Relaxed surfaces of MnBaO2 (P3121)

Miller indices refer to the conventional cell with roughly a = 6.0 Å, c = 7.0 Å. A slab's termination, or an adsorbate's site, needn't be the most stable one. Unless it was free, the lattice is the bulk crystal's, which may come from another functional.

A (0001) slab with H added as an adsorbate (12 Ba, 1 H, 12 Mn and 24 O atoms, net moment 1 μB), relaxed in RPBE with the first 37 atoms held:
49
Lattice="5.9388 0 0 0 10.2863 0 0 0 29.8266" pbc="T T F"
Mn 2.899 10.281 7.181
Ba 1.52 3.604 7.663
Ba 5.3 8.182 7.698
O 1.814 8.902 7.757
O 4.538 0.554 7.863
O 4.154 3.606 7.936
O 0.755 5.912 8.243
Mn 4.465 2.135 8.894
Mn 1.983 7.188 9.014
O 0.374 2.442 9.81
O 3.711 7.471 9.806
Ba 4.957 5.123 10.12
Ba 1.861 0.05 10.266
O 3.407 2.61 10.458
O 0.635 8.041 10.482
Mn 1.698 3.125 11.276
Mn 4.802 8.304 11.312
O 3.638 9.603 12.234
O 0.674 4.436 12.282
Ba 1.927 6.905 12.528
Ba 4.822 1.769 12.551
O 1.574 1.57 12.705
O 4.653 6.774 12.734
Mn 5.239 5.157 13.661
Mn 2.269 10.272 13.666
O 4.544 3.573 14.622
O 1.683 8.656 14.593
Ba 1.853 3.374 14.776
Ba 4.897 8.524 14.799
O 3.643 0.707 15.045
O 0.668 5.827 15.093
Mn 1.833 7.125 16.014
Mn 4.668 2.018 16.051
O 3.604 7.388 16.844
O 0.438 2.533 16.869
Ba 4.83 5.093 17.061
Ba 1.988 0.02 17.207
O 3.375 2.692 17.532
O 0.754 7.989 17.518
Mn 4.953 8.256 18.298
Mn 1.573 3.227 18.372
O 3.73 9.561 19.04
Ba 4.466 1.571 19.609
O 4.792 6.561 19.557
O 1.346 1.547 19.746
O 1.624 4.646 19.694
Ba 2.339 7.253 19.65
Mn 5.865 5.18 20.17
H 1.404 2.011 20.598

A (0001) slab (12 Ba, 12 Mn and 24 O atoms), relaxed in RPBE with the first 37 atoms held:
48
Lattice="5.9388 0 0 0 10.2863 0 0 0 29.8266" pbc="T T F"
Mn 2.899 10.281 7.181
Ba 1.52 3.604 7.663
Ba 5.3 8.182 7.698
O 1.814 8.902 7.757
O 4.538 0.554 7.863
O 4.154 3.606 7.936
O 0.755 5.912 8.243
Mn 4.465 2.135 8.894
Mn 1.983 7.188 9.014
O 0.374 2.442 9.81
O 3.711 7.471 9.806
Ba 4.957 5.123 10.12
Ba 1.861 0.05 10.266
O 3.407 2.61 10.458
O 0.635 8.041 10.482
Mn 1.698 3.125 11.276
Mn 4.802 8.304 11.312
O 3.638 9.603 12.234
O 0.674 4.436 12.282
Ba 1.927 6.905 12.528
Ba 4.822 1.769 12.551
O 1.574 1.57 12.705
O 4.653 6.774 12.734
Mn 5.239 5.157 13.661
Mn 2.269 10.272 13.666
O 4.544 3.573 14.622
O 1.683 8.656 14.593
Ba 1.853 3.374 14.776
Ba 4.897 8.524 14.799
O 3.643 0.707 15.045
O 0.668 5.827 15.093
Mn 1.833 7.125 16.014
Mn 4.668 2.018 16.051
O 3.604 7.388 16.844
O 0.438 2.533 16.869
Ba 4.83 5.093 17.061
Ba 1.988 0.02 17.207
O 3.346 2.702 17.518
O 0.741 7.958 17.52
Mn 4.952 8.242 18.313
Mn 1.497 3.008 18.435
O 3.726 9.517 19.084
O 1.193 1.532 19.39
O 1.556 4.59 19.463
O 4.78 6.535 19.573
Ba 2.329 7.245 19.629
Ba 4.492 1.54 19.659
Mn 5.859 5.15 20.148
